Relaxed structures from a DFT study of the aqueous equilibrium [Ge(C4H4O6)(OH)2(H2O)] + H2O ⇌ [Ge(C4H4O6)(OH)3(H2O)]⁻ + H⁺; ligand, in any protonation state: L-tartrate

They can include metastable forms and fragments. Learned potentials proposed many of the starting structures.

A dissolved species (4 C, 1 Ge, 8 H and 9 O atoms, singlet), relaxed in B3LYP-D4 in a continuum of water:
22
pbc="F F F"
Ge -1.55 -0.771 1.021
O -1.822 1.137 -0.875
C -0.807 0.96 -1.523
O -0.422 1.71 -2.536
C 0.157 -0.175 -1.199
O -0.438 -1.112 -0.337
C 1.48 0.394 -0.639
O 1.339 1.321 0.412
C 2.403 -0.769 -0.241
O 2.934 -0.675 0.969
O 2.659 -1.699 -0.98
H 0.398 -0.689 -2.142
H 1.992 0.91 -1.467
O -3.284 -0.776 0.687
O -0.91 0.678 1.858
O -1.44 -2.199 2.065
H -1.055 2.44 -2.685
H 0.598 1.089 1.023
H 2.621 0.161 1.381
H -3.517 -0.08 0.051
H -0.807 0.53 2.814
H -0.529 -2.385 2.345

A dissolved species (4 C, 1 Ge, 6 H and 8 O atoms, singlet), relaxed in B3LYP-D4 in a continuum of water:
19
pbc="F F F"
Ge -1.485 -0.181 -1.383
O -1.448 -1.729 -0.38
C -0.94 -1.51 0.831
O -0.796 -2.387 1.654
C -0.517 -0.048 1.067
O -1.071 0.789 0.058
C 1.018 0.038 1.027
O 1.473 -0.37 -0.253
C 1.462 1.479 1.305
O 2.178 2.044 0.346
O 1.182 2.065 2.331
H -0.886 0.269 2.053
H 1.435 -0.593 1.827
O -0.323 -0.211 -2.696
O -3.097 0.146 -1.966
H 2.107 -1.098 -0.168
H 2.28 1.396 -0.386
H 0.578 -0.297 -2.329
H -3.148 0.199 -2.937

A dissolved species (4 C, 1 Ge, 6 H and 8 O atoms, singlet), relaxed in B3LYP-D4 in a continuum of water:
19
pbc="F F F"
Ge -2.09 -0.145 -0.303
O -1.358 -1.828 -0.418
C -0.132 -1.878 0.1
O 0.524 -2.896 0.137
C 0.371 -0.529 0.643
O -0.641 0.466 0.531
C 1.63 -0.095 -0.134
O 1.4 -0.015 -1.514
C 2.158 1.226 0.427
O 2.594 1.103 1.676
O 2.17 2.264 -0.201
H 0.626 -0.678 1.704
H 2.403 -0.86 0.034
O -2.305 0.535 -1.903
O -3.492 -0.147 0.745
H 0.795 0.721 -1.704
H 2.904 1.966 2.013
H -3.232 0.739 -2.117
H -4.326 0.052 0.284

A dissolved species (4 C, 1 Ge, 6 H and 8 O atoms, singlet), relaxed in B3LYP-D4 in a continuum of water:
19
pbc="F F F"
Ge 0.305 1.386 1.093
O 2.21 0.557 -1.762
C 1.342 -0.444 -1.773
O 1.547 -1.523 -2.294
C 0.02 -0.134 -1.067
O -0.098 1.213 -0.657
C -0.137 -1.049 0.198
O 0.482 -0.398 1.288
C -1.625 -1.255 0.483
O -2.138 -2.255 -0.22
O -2.26 -0.554 1.246
H -0.773 -0.364 -1.795
H 0.338 -2.023 0.025
O 1.819 2.23 1.365
O -0.959 2.151 2.05
H 3.025 0.296 -2.234
H -3.1 -2.325 -0.061
H 1.757 2.899 2.069
H -1.757 1.59 2.047

A dissolved species (4 C, 1 Ge, 8 H and 9 O atoms, singlet), relaxed in B3LYP-D4 in a continuum of water:
22
pbc="F F F"
Ge -0.811 1.433 0.154
O -1.854 0.162 -0.738
C -1.521 -1.087 -0.458
O -2.042 -2.045 -0.997
C -0.415 -1.207 0.602
O -0.18 0.049 1.185
C 0.866 -1.789 -0.027
O 1.392 -1.017 -1.086
C 1.92 -2.028 1.064
O 3.135 -1.576 0.782
O 1.684 -2.612 2.102
H -0.771 -1.922 1.361
H 0.624 -2.785 -0.431
O -1.378 2.526 1.427
O -1.859 2.697 -1.09
O 0.742 1.739 -0.675
H -1.829 2.491 -2.042
H 1.311 -0.052 -0.915
H 0.689 2.369 -1.413
H -1.655 3.645 -1.001
H 3.112 -1.156 -0.106
H -1.16 2.166 2.303

A dissolved species (4 C, 1 Ge, 8 H and 9 O atoms, singlet), relaxed in B3LYP-D4 in a continuum of water:
22
pbc="F F F"
Ge -0.86 1.4 0.136
O -1.456 0.386 -1.32
C -1.206 -0.907 -1.201
O -1.453 -1.71 -2.081
C -0.571 -1.291 0.144
O -0.616 -0.192 1.019
C 0.873 -1.783 -0.069
O 1.717 -0.836 -0.689
C 1.46 -2.263 1.267
O 2.665 -1.793 1.558
O 0.886 -3.039 2.004
H -1.158 -2.13 0.551
H 0.84 -2.673 -0.718
O -1.899 2.239 1.299
O -1.397 2.939 -1.123
O 0.88 1.79 0.021
H -1.009 2.918 -2.016
H 1.541 0.078 -0.37
H 1.086 2.543 -0.557
H -1.256 3.839 -0.777
H 2.958 -1.205 0.829
H -2.025 1.692 2.093

A dissolved species (4 C, 1 Ge, 8 H and 9 O atoms, singlet), relaxed in B3LYP-D4 in a continuum of water:
22
pbc="F F F"
Ge -0.816 1.564 0.063
O -1.9 0.308 -0.815
C -1.601 -0.946 -0.531
O -2.145 -1.893 -1.067
C -0.5 -1.092 0.532
O -0.227 0.159 1.103
C 0.761 -1.702 -0.112
O 1.182 -0.837 -1.144
C 1.81 -1.927 0.978
O 2.915 -1.212 0.816
O 1.629 -2.701 1.898
H -0.872 -1.795 1.295
H 0.501 -2.7 -0.502
O -1.317 2.66 1.367
O -1.938 2.85 -1.105
O 0.64 1.989 -0.866
H -1.864 2.699 -2.064
H 1.872 -1.259 -1.678
H 1.16 1.166 -0.973
H -1.756 3.796 -0.962
H 3.546 -1.409 1.536
H -1.082 2.281 2.23

A dissolved species (4 C, 1 Ge, 8 H and 9 O atoms, singlet), relaxed in B3LYP-D4 in a continuum of water:
22
pbc="F F F"
Ge -1.246 0.395 -1.307
O -2.12 -0.909 -0.231
C -1.586 -1.066 0.952
O -1.993 -1.859 1.786
C -0.393 -0.133 1.218
O -0.119 0.658 0.078
C 0.858 -0.928 1.608
O 1.349 -1.728 0.555
C 1.948 0.003 2.162
O 3.173 -0.221 1.706
O 1.728 0.865 2.989
H -0.676 0.509 2.068
H 0.593 -1.599 2.441
O -0.107 1.904 -2.187
O -2.709 1.376 -1.505
O -0.831 -0.78 -2.571
H 1.328 -1.219 -0.274
H 3.144 -0.961 1.062
H 0.858 1.808 -2.085
H -0.269 2.069 -3.134
H -2.561 2.193 -2.007
H -0.369 -0.378 -3.325

A dissolved species (4 C, 1 Ge, 10 H and 10 O atoms, singlet), relaxed in B3LYP-D4 in a continuum of water:
25
pbc="F F F"
Ge 1.291 -0.513 0.901
O -0.29 -0.148 1.953
C -1.409 -0.425 1.349
O -2.513 -0.321 1.873
C -1.239 -0.889 -0.109
O 0.119 -1.023 -0.43
C -1.927 0.117 -1.048
O -1.358 1.415 -0.902
C -1.777 -0.349 -2.499
O -2.177 -1.429 -2.885
O -1.183 0.507 -3.319
H -1.765 -1.855 -0.206
H -3.004 0.139 -0.825
O 1.577 -2.044 1.842
O 2.254 0.49 2.434
O 2.816 -0.525 -0.086
O 1.038 1.531 0.34
H -2.047 2.064 -0.686
H -0.946 1.314 -2.811
H 2.354 -2.507 1.495
H 2.936 -0.062 2.856
H 2.684 1.328 2.188
H 2.635 -0.292 -1.01
H 0.186 1.641 -0.159
H 1.744 1.833 -0.257

A dissolved species (4 C, 1 Ge, 8 H and 9 O atoms, singlet), relaxed in B3LYP-D4 in a continuum of water:
22
pbc="F F F"
Ge 0.401 1.343 -1.668
O -0.441 -0.255 -2.072
C -1.045 -1.061 -1.218
O -1.475 -2.148 -1.547
C -1.161 -0.554 0.22
O -0.87 0.836 0.157
C -0.222 -1.353 1.141
O 1.135 -1.313 0.777
C -0.419 -0.968 2.619
O 0.702 -0.834 3.311
O -1.511 -0.83 3.132
H -2.197 -0.715 0.553
H -0.557 -2.403 1.079
O 1.692 1.094 -0.452
O -0.55 2.828 -1.685
O 1.228 1.598 -3.228
H 1.812 0.861 -3.467
H -1.199 2.864 -0.964
H 2.573 1.15 -0.862
H 1.4 -0.42 0.448
H -0.759 1.262 1.024
H 1.461 -0.981 2.704

A dissolved species (4 C, 1 Ge, 10 H and 10 O atoms, singlet), relaxed in B3LYP-D4 in a continuum of water:
25
pbc="F F F"
Ge 0.234 1.227 1.906
O -1.209 -1.176 0.23
C -0.069 -0.854 -0.116
O 0.658 0.064 0.432
C 0.612 -1.58 -1.278
O 1.709 -0.853 -1.804
C -0.376 -1.879 -2.433
O -1.368 -2.788 -2.053
C -0.968 -0.601 -3.057
O -0.105 0.38 -3.302
O -2.141 -0.488 -3.348
H 0.942 -2.556 -0.88
H 0.22 -2.35 -3.234
O 0.66 2.632 0.905
O 1.517 0.466 2.876
O -1.46 0.755 2.148
O -0.201 2.598 3.486
H 2.085 -0.306 -1.092
H -1.781 -2.45 -1.235
H 0.786 0.152 -2.927
H 0.483 3.475 1.353
H 1.593 0.853 3.763
H -1.654 -0.001 1.547
H -0.721 2.222 4.219
H 0.554 3.058 3.894

A dissolved species with 12 outer waters (4 C, 1 Ge, 32 H and 21 O atoms, singlet), relaxed in B3LYP-D4 in a continuum of water:
58
pbc="F F F"
Ge -1.079 0.492 -0.479
O -1.948 -0.809 0.659
C -1.659 -0.695 1.917
O -2.065 -1.466 2.784
C -0.761 0.506 2.236
O -0.403 1.172 1.047
C 0.48 0.066 3.026
O 1.253 -0.929 2.403
C 1.339 1.282 3.396
O 2.648 1.083 3.368
O 0.877 2.362 3.718
H -1.349 1.18 2.881
H 0.126 -0.346 3.986
O -0.172 2.004 -1.37
O -2.662 0.951 -1.168
O -0.132 -0.776 -1.3
H 1.571 -0.669 1.485
H 2.827 0.161 3.084
H 0.799 2.118 -1.095
H -0.241 1.989 -2.39
H -2.575 1.555 -1.924
H 0.027 -0.651 -2.274
O -1.044 -3.222 -3.835
H -0.625 -3.953 -4.315
H -0.914 -3.431 -2.876
O 1.807 -4.215 -0.165
H 2.448 -3.53 -0.407
H 1.57 -4.02 0.779
O 1.423 4.131 1.417
H 0.527 4.272 1.034
H 1.263 3.681 2.265
O 2.295 -0.444 0.021
H 1.534 -0.671 -0.557
H 2.384 0.529 -0.086
O 0.9 -3.685 2.368
H -0.043 -3.853 2.139
H 0.967 -2.707 2.447
O 0.21 -0.825 -3.976
H -0.239 -1.711 -4.038
H 1.132 -0.978 -4.235
O -0.51 1.815 -3.913
H 0.086 2.328 -4.481
H -0.285 0.868 -4.078
O 2.23 2.329 -0.423
H 2.027 2.994 0.293
H 2.897 2.741 -0.994
O -1.045 4.293 0.113
H -0.81 3.613 -0.552
H -1.189 5.108 -0.392
O -1.734 -4.031 1.473
H -2.059 -3.201 1.874
H -1.486 -3.79 0.55
O -0.695 -3.446 -1.094
H -0.571 -2.467 -1.085
H 0.202 -3.785 -0.856
O -3.483 2.961 0.799
H -2.674 3.49 0.64
H -3.396 2.23 0.158

A dissolved species with 12 outer waters (4 C, 1 Ge, 32 H and 21 O atoms, singlet), relaxed in B3LYP-D4 in a continuum of water:
58
pbc="F F F"
Ge -0.369 -1.517 -0.518
O -0.388 0.789 -1.879
C 0.773 0.878 -2.261
O 1.286 1.895 -2.889
C 1.749 -0.263 -1.983
O 1.072 -1.429 -1.585
C 2.804 0.185 -0.947
O 2.275 0.763 0.23
C 3.713 -1.004 -0.612
O 3.817 -1.289 0.684
O 4.307 -1.648 -1.451
H 2.287 -0.485 -2.917
H 3.448 0.939 -1.427
O -1.965 -1.583 -1.263
O -0.146 -0.294 0.77
O -0.222 -3.156 0.139
H 0.603 2.696 -2.963
H 1.405 0.363 0.502
H 3.302 -0.622 1.19
H -2.449 -0.709 -1.302
H -0.241 -0.661 1.701
H 0.671 -3.339 0.553
O -0.466 -1.166 3.249
H -1.394 -1.535 3.283
H -0.454 -0.422 3.871
O -3.403 0.683 -1.259
H -2.958 1.172 -0.524
H -4.289 0.473 -0.926
O 2.111 -3.692 1.334
H 2.758 -2.998 1.123
H 1.873 -3.536 2.284
O 2.103 3.52 0.182
H 2.459 3.841 1.024
H 2.178 2.538 0.23
O -1.875 1.843 0.701
H -2.26 1.94 1.585
H -1.232 1.095 0.771
O -2.899 -2.273 3.229
H -2.782 -2.994 2.55
H -3.56 -1.674 2.85
O 1.248 -3.226 3.879
H 0.65 -2.454 3.727
H 1.922 -2.908 4.5
O -3.876 -3.539 -0.882
H -4.71 -3.069 -0.729
H -3.212 -2.828 -1.047
O -2.427 -4.205 1.406
H -1.581 -3.879 1.017
H -3.066 -4.073 0.669
O -0.324 3.826 -2.972
H -0.478 3.975 -1.998
H 0.128 4.639 -3.303
O -0.557 4.087 -0.295
H 0.387 3.913 -0.066
H -1.045 3.312 0.067
O 0.976 6.047 -3.965
H 0.494 6.875 -3.812
H 1.831 6.181 -3.527

A dissolved species with 12 outer waters (4 C, 1 Ge, 34 H and 22 O atoms, singlet), relaxed in B3LYP-D4 in a continuum of water:
61
pbc="F F F"
Ge -1.072 -0.011 -0.024
O -2.566 -0.73 1.007
C -2.225 -1.25 2.142
O -3.02 -1.781 2.919
C -0.722 -1.163 2.458
O -0.077 -0.341 1.527
C -0.096 -2.574 2.476
O -0.31 -3.316 1.298
C 1.405 -2.431 2.748
O 2.193 -2.995 1.852
O 1.858 -1.849 3.721
H -0.629 -0.743 3.474
H -0.515 -3.132 3.33
O 0.571 0.743 -0.805
O -2.12 0.593 -1.406
O -0.751 -1.697 -0.74
H -0.431 -2.716 0.5
H 1.612 -3.424 1.18
H 1.297 0.981 -0.146
H 0.407 1.478 -1.464
H -2.351 -0.148 -2.01
H 0.032 -1.712 -1.343
O -1.473 1.781 0.822
H -0.69 2.346 1.106
H -2.103 2.364 0.306
O 4.654 0.008 1.312
H 4.778 -0.655 0.616
H 4.684 -0.502 2.161
O -0.037 1.408 -5.238
H -0.127 1.812 -4.339
H 0.866 1.616 -5.522
O 2.178 1.092 1.219
H 3.086 0.691 1.241
H 1.559 0.444 1.627
O -0.348 -1.24 -4.72
H -0.227 -0.284 -4.963
H -0.261 -1.737 -5.547
O 1.27 -1.925 -2.595
H 1.933 -1.226 -2.494
H 0.76 -1.675 -3.404
O -2.217 -2.692 5.437
H -2.497 -2.366 4.552
H -2.982 -2.537 6.009
O 0.57 3.256 1.629
H 0.76 3.983 1.016
H 1.316 2.621 1.52
O -3.196 3.072 -0.746
H -3.094 2.237 -1.248
H -2.644 3.726 -1.228
O -2.454 -1.76 -2.948
H -1.777 -1.597 -3.643
H -1.918 -2.002 -2.161
O -0.406 2.303 -2.685
H -0.661 3.234 -2.495
H -1.183 1.764 -2.398
O -1.38 4.811 -2.018
H -0.875 5.363 -1.4
H -1.659 5.413 -2.726
O 4.581 -1.276 3.723
H 5.086 -2.102 3.761
H 3.637 -1.551 3.767

A dissolved species (4 C, 1 Ge, 7 H and 9 O atoms, charge -1, singlet), relaxed in B3LYP-D4 in a continuum of water:
21
pbc="F F F"
Ge 1.072 -0.485 1.434
O -0.862 -0.728 1.946
C -1.654 -0.885 0.941
O -2.877 -1.005 1.016
C -0.925 -0.894 -0.413
O 0.462 -1.014 -0.209
C -1.274 0.386 -1.199
O -1.063 1.593 -0.492
C -0.505 0.399 -2.527
O 0.183 1.507 -2.764
O -0.53 -0.518 -3.324
H -1.294 -1.754 -0.993
H -2.342 0.336 -1.467
O 2.832 -0.503 0.917
O 1.395 -1.422 2.934
O 0.782 1.305 1.575
H -0.332 1.53 0.17
H 2.932 -0.186 0.006
H 1.611 1.791 1.435
H 2.35 -1.572 3.02
H 0.038 2.118 -2.007

A dissolved species (4 C, 1 Ge, 9 H and 10 O atoms, charge -1, singlet), relaxed in B3LYP-D4 in a continuum of water:
24
pbc="F F F"
Ge 0.883 0.39 -1.311
O 0.63 -1.577 -1.103
C -0.258 -1.915 -0.228
O -0.534 -3.076 0.076
C -0.962 -0.718 0.435
O -0.631 0.469 -0.225
C -0.591 -0.655 1.932
O 0.794 -0.567 2.185
C -1.329 0.522 2.584
O -0.549 1.374 3.235
O -2.535 0.67 2.535
H -2.047 -0.907 0.373
H -0.979 -1.564 2.42
O 1.916 0.06 -2.773
O 2.133 0.356 0.059
O 0.814 2.173 -1.703
O -0.872 0.074 -2.941
H 1.291 -0.146 1.426
H 0.375 1.039 3.159
H 2.093 -0.889 -2.852
H 2.524 1.235 0.18
H 0.202 2.62 -1.1
H -0.682 0.553 -3.763
H -1.686 0.478 -2.599

A dissolved species (4 C, 1 Ge, 7 H and 9 O atoms, charge -1, singlet), relaxed in B3LYP-D4 in a continuum of water:
21
pbc="F F F"
Ge 1.016 -0.87 -0.347
O 0.413 1.018 -0.822
C -0.547 1.699 -0.288
O -0.63 2.928 -0.368
C -1.662 0.941 0.449
O -2.308 1.775 1.383
C -1.17 -0.367 1.109
O -0.747 -1.242 0.096
C 0.002 -0.108 2.07
O -0.152 0.275 3.226
O 1.167 -0.306 1.519
H -2.367 0.617 -0.341
H -2.004 -0.807 1.677
O 0.463 -1.222 -2.336
O 2.681 -0.31 -0.825
O 1.511 -2.617 -0.191
H -2.163 2.693 1.089
H 2.435 -2.733 -0.458
H 1.181 -1.608 -2.869
H 2.681 0.646 -0.982
H 0.202 -0.402 -2.791

A dissolved species (4 C, 1 Ge, 7 H and 9 O atoms, charge -1, singlet), relaxed in B3LYP-D4 in a continuum of water:
21
pbc="F F F"
Ge 1.157 -0.249 1.602
O -0.741 0.157 2.112
C -1.608 -0.04 1.18
O -2.819 0.157 1.29
C -1.001 -0.579 -0.125
O 0.392 -0.713 0.003
C -1.332 0.342 -1.307
O -0.757 1.626 -1.173
C -0.926 -0.314 -2.634
O -0.231 0.455 -3.463
O -1.239 -1.448 -2.937
H -1.469 -1.56 -0.316
H -2.425 0.468 -1.357
O 2.84 -0.757 1.047
O 1.171 -1.331 3.042
O 1.482 1.505 1.884
H 0.138 1.54 -0.798
H 3.01 -0.486 0.132
H 2.429 1.679 1.763
H 2.028 -1.782 3.098
H -0.098 1.332 -3.043

A dissolved species with 12 outer waters (4 C, 1 Ge, 31 H and 21 O atoms, charge -1, singlet), relaxed in B3LYP-D4 in a continuum of water:
57
pbc="F F F"
Ge 0.225 0.544 1.268
O -1.678 0.854 1.806
C -2.531 0.701 0.858
O -3.75 0.858 0.98
C -1.901 0.276 -0.478
O -0.563 -0.099 -0.262
C -1.997 1.411 -1.523
O -1.301 2.585 -1.182
C -1.575 0.859 -2.891
O -0.343 1.048 -3.311
O -2.375 0.258 -3.594
H -2.479 -0.582 -0.857
H -3.064 1.659 -1.636
O 1.925 0.192 0.65
O 0.367 -0.367 2.793
O 0.337 2.353 1.186
H -0.632 2.458 -0.476
H 2.02 0.617 -0.234
H 1.251 2.625 1.007
H 1.236 -0.831 2.92
H 0.344 1.345 -2.634
O -1.792 -1.165 4.294
H -1.012 -0.864 3.766
H -1.523 -1.061 5.219
O 1.011 -0.548 -5.299
H 1.439 0.018 -5.958
H 0.453 0.057 -4.771
O 4.459 -2.382 -1.626
H 5.187 -1.76 -1.478
H 3.83 -1.903 -2.216
O 2.599 -2.436 0.484
H 2.367 -1.473 0.512
H 3.34 -2.484 -0.16
O -4.016 2.553 5.216
H -4.805 2.563 5.777
H -4.087 1.712 4.698
O 2.4 -1.103 -2.954
H 1.678 -1.578 -2.465
H 2.057 -0.999 -3.871
O 2.748 -1.693 3.222
H 2.809 -2.16 2.362
H 3.314 -0.9 3.086
O 3.928 0.721 2.415
H 4.782 0.641 1.964
H 3.247 0.613 1.704
O -4.991 -0.296 -2.693
H -5.494 -0.514 -3.491
H -4.088 -0.09 -3.018
O 1.844 1.309 -1.897
H 2.167 0.472 -2.334
H 2.462 2.008 -2.161
O 0.505 -2.346 -1.424
H 1.161 -2.587 -0.734
H 0.059 -1.555 -1.042
O -4.153 0.229 3.75
H -3.311 -0.254 3.927
H -4.09 0.496 2.809

A dissolved species with 12 outer waters (4 C, 1 Ge, 33 H and 22 O atoms, charge -1, singlet), relaxed in B3LYP-D4 in a continuum of water:
60
pbc="F F F"
Ge -0.155 0.426 0.246
O -0.642 -1.387 0.819
C -1.244 -1.464 1.957
O -1.513 -2.527 2.519
C -1.605 -0.099 2.573
O -1.252 0.936 1.699
C -0.918 0.072 3.941
O 0.49 0.003 3.886
C -1.356 1.409 4.555
O -0.361 2.231 4.856
O -2.517 1.704 4.766
H -2.694 -0.109 2.749
H -1.292 -0.714 4.618
O 0.694 -0.277 -1.233
O 1.358 0.274 1.392
O 0.191 2.195 -0.217
O -1.85 0.367 -0.833
H 0.832 0.178 2.961
H 0.477 1.764 4.625
H 1.668 -0.274 -1.108
H 1.952 1.029 1.267
H -0.042 2.798 0.505
H -1.849 -0.024 -1.765
H -2.348 1.239 -0.893
O -2.533 3.291 1.571
H -3.281 3.294 2.186
H -2.091 2.411 1.702
O -1.994 -0.53 -3.292
H -1.181 -0.092 -3.636
H -1.817 -1.502 -3.323
O 3.519 -0.514 -1.093
H 3.48 -1.186 -1.813
H 3.476 -1.04 -0.266
O 2.836 -1.932 1.26
H 2.269 -1.119 1.386
H 3.416 -1.972 2.035
O 3.14 -2.582 -2.904
H 2.959 -2.322 -3.82
H 2.254 -2.802 -2.52
O 0.994 -3.976 0.92
H 1.668 -3.282 1.116
H 0.188 -3.654 1.36
O 0.698 -2.952 -1.688
H 0.765 -3.395 -0.81
H 0.606 -1.986 -1.476
O -1.495 -3.247 -3.252
H -0.716 -3.24 -2.636
H -2.201 -3.693 -2.761
O 2.93 2.301 -0.941
H 1.978 2.302 -0.7
H 3.16 1.354 -1.021
O -3.109 2.689 -1.053
H -2.414 3.108 -1.604
H -2.963 3.031 -0.137
O -0.753 3.253 -2.493
H -0.351 4.122 -2.642
H -0.347 2.909 -1.652
O 0.346 0.906 -3.667
H 0.543 0.504 -2.784
H -0.005 1.792 -3.435
